Relaxed structures: I41/a ZrGeO4(001) on Fm-3m Rb2TeCl6(100)

2 cells of ZrGeO4(001) on 1 of Rb2TeCl6(100), with [110] along [011]; the film is strained by +4.2% and +4.2% in the plane and −3.2% along its normal. The learned potential PET-MAD placed the film on the substrate, for up to three pairs of terminations. DFT then relaxed up to 6 Å on each side of the interface, with the rest of the substrate held and the rest of the film rigid, and the same atoms of each slab alone.

The interface (24 Cl, 14 Ge, 56 O, 8 Rb, 4 Te and 14 Zr atoms), relaxed in r2SCAN+rVV10:
120
Lattice="7.1728 0 0 0 7.1728 0 0 0 53.76" pbc="T T F"
Cl 3.582 3.591 7.181
Rb 3.583 0.004 7.78
Te 3.588 3.587 9.777
Cl 1.797 1.772 9.877
Cl 5.373 1.769 9.878
Cl 1.802 5.398 9.882
Cl 5.374 5.399 9.878
Cl 3.589 3.584 12.315
Rb 0.004 3.582 12.36
Cl 0 7.171 12.399
Rb 3.587 7.17 12.447
Te 0 0 14.951
Cl 1.796 1.796 14.951
Cl 5.376 1.796 14.951
Cl 1.796 5.376 14.951
Cl 5.376 5.376 14.951
Cl 0 0 17.491
Rb 3.586 0 17.487
Rb 0 3.586 17.487
Cl 3.586 3.586 17.482
Cl 1.79 1.79 20.023
Cl 5.383 1.79 20.023
Te 3.586 3.586 20.023
Cl 1.79 5.383 20.023
Cl 5.383 5.383 20.023
Cl 3.591 3.576 22.549
Rb 7.15 3.605 22.547
Rb 3.553 0.023 22.634
Cl 7.092 0.065 22.676
Cl 1.746 5.391 24.938
Cl 1.754 1.815 25.026
Cl 5.354 5.393 25.015
Te 7.128 0.019 25.143
Cl 5.366 1.826 25.1
Rb 0.076 3.687 27.246
Cl 0.026 7.012 27.886
O 2.469 1.362 29.588
O 5.697 1.686 29.613
O 6.058 4.821 29.58
O 2.176 5.146 29.577
Ge 2.322 6.842 30.22
Ge 5.885 3.258 30.386
Zr 5.946 6.865 30.406
Zr 2.337 3.247 30.541
O 3.921 6.562 31.072
O 0.755 7.131 31.13
O 0.332 2.942 31.192
O 4.311 3.588 31.24
O 5.702 1.089 32.168
O 2.561 1.837 32.197
O 2.101 4.694 32.189
O 6.143 5.434 32.151
Zr 0.539 1.465 32.957
Ge 4.14 1.467 32.973
Ge 0.526 5.064 32.969
Zr 4.124 5.063 32.951
O 4.514 3.02 33.806
O 0.151 3.505 33.795
O 0.918 6.618 33.79
O 3.744 7.08 33.778
O 6.308 1.215 34.677
O 1.943 1.727 34.675
O 2.722 4.801 34.677
O 5.53 5.314 34.675
Ge 2.331 3.264 35.526
Zr 5.917 3.266 35.526
Zr 2.331 6.852 35.526
Ge 5.918 6.85 35.526
O 4.38 0.064 36.376
O 3.867 2.869 36.374
O 0.794 3.651 36.376
O 0.281 6.456 36.374
O 2.073 1.079 37.23
O 6.174 1.856 37.227
O 5.66 4.665 37.23
O 2.587 5.442 37.227
Ge 0.537 1.47 38.08
Zr 4.125 1.471 38.079
Zr 0.538 5.058 38.079
Ge 4.123 5.057 38.08
O 0.928 3.008 38.926
O 3.736 3.52 38.93
O 4.515 6.594 38.926
O 0.149 7.107 38.93
O 2.722 1.215 39.784
O 5.53 1.727 39.781
O 6.308 4.801 39.784
O 1.943 5.314 39.781
Zr 2.331 3.266 40.633
Ge 5.918 3.264 40.633
Ge 2.331 6.85 40.633
Zr 5.917 6.852 40.633
O 0.794 0.064 41.483
O 0.281 2.869 41.481
O 4.38 3.651 41.483
O 3.867 6.456 41.481
O 5.685 1.083 42.365
O 2.564 1.856 42.367
O 2.098 4.67 42.365
O 6.151 5.442 42.367
Zr 0.537 1.47 43.205
Ge 4.124 1.469 43.187
Ge 0.538 5.056 43.187
Zr 4.124 5.057 43.205
O 4.506 3.04 43.968
O 0.16 3.485 43.969
O 0.92 6.626 43.968
O 3.746 7.071 43.969
O 6.213 1.259 45.008
O 2.04 1.683 45.006
O 2.626 4.845 45.008
O 5.626 5.269 45.006
Zr 5.918 3.264 45.653
Zr 2.331 6.85 45.653
Ge 2.331 3.263 45.894
Ge 5.918 6.85 45.894
O 3.99 3.115 46.565
O 0.674 3.413 46.565
O 0.404 6.701 46.565
O 4.26 6.999 46.565

The strained slab of I41/a ZrGeO4(001) alone (14 Ge, 56 O and 14 Zr atoms), relaxed in r2SCAN+rVV10:
84
Lattice="7.1728 0 0 0 7.1728 0 0 0 30.24" pbc="T T F"
O 2.473 1.339 6.635
O 5.763 1.608 6.636
O 6.06 4.925 6.635
O 2.177 5.194 6.636
Ge 5.911 3.267 7.308
Ge 2.325 6.853 7.308
Zr 2.325 3.266 7.537
Zr 5.911 6.853 7.537
O 0.318 2.975 8.191
O 4.332 3.559 8.191
O 3.904 6.561 8.191
O 0.745 7.145 8.192
O 5.69 1.092 9.229
O 2.546 1.855 9.229
O 2.103 4.679 9.229
O 6.133 5.442 9.229
Zr 0.531 1.474 9.994
Ge 4.118 1.474 10.012
Ge 0.532 5.06 10.012
Zr 4.118 5.06 9.994
O 4.502 3.032 10.833
O 0.148 3.503 10.833
O 0.916 6.618 10.832
O 3.734 7.089 10.833
O 6.302 1.217 11.72
O 1.937 1.73 11.717
O 2.715 4.804 11.72
O 5.523 5.316 11.717
Ge 2.325 3.266 12.568
Zr 5.911 3.268 12.568
Zr 2.325 6.855 12.568
Ge 5.911 6.853 12.568
O 4.374 0.067 13.418
O 3.861 2.872 13.416
O 0.788 3.653 13.418
O 0.274 6.458 13.416
O 2.067 1.082 14.272
O 6.168 1.858 14.269
O 5.653 4.668 14.272
O 2.581 5.445 14.269
Ge 0.53 1.473 15.122
Zr 4.118 1.474 15.121
Zr 0.532 5.06 15.121
Ge 4.117 5.059 15.122
O 0.922 3.01 15.969
O 3.729 3.523 15.972
O 4.509 6.597 15.969
O 0.143 7.109 15.972
O 2.715 1.217 16.826
O 5.523 1.73 16.823
O 6.302 4.804 16.826
O 1.937 5.316 16.823
Zr 2.325 3.268 17.675
Ge 5.911 3.266 17.675
Ge 2.325 6.853 17.675
Zr 5.911 6.855 17.675
O 0.788 0.067 18.525
O 0.274 2.872 18.523
O 4.374 3.653 18.525
O 3.861 6.458 18.523
O 5.678 1.086 19.407
O 2.558 1.859 19.409
O 2.092 4.672 19.407
O 6.145 5.445 19.409
Zr 0.531 1.473 20.247
Ge 4.118 1.472 20.229
Ge 0.531 5.058 20.229
Zr 4.117 5.059 20.247
O 4.5 3.042 21.01
O 0.153 3.487 21.011
O 0.914 6.629 21.01
O 3.74 7.074 21.011
O 2.033 1.686 22.048
O 5.62 5.272 22.048
O 6.207 1.262 22.051
O 2.62 4.848 22.051
Zr 5.911 3.266 22.695
Zr 2.325 6.853 22.695
Ge 2.325 3.266 22.936
Ge 5.911 6.852 22.936
O 3.984 3.117 23.607
O 0.667 3.416 23.607
O 0.397 6.704 23.607
O 4.254 7.002 23.607
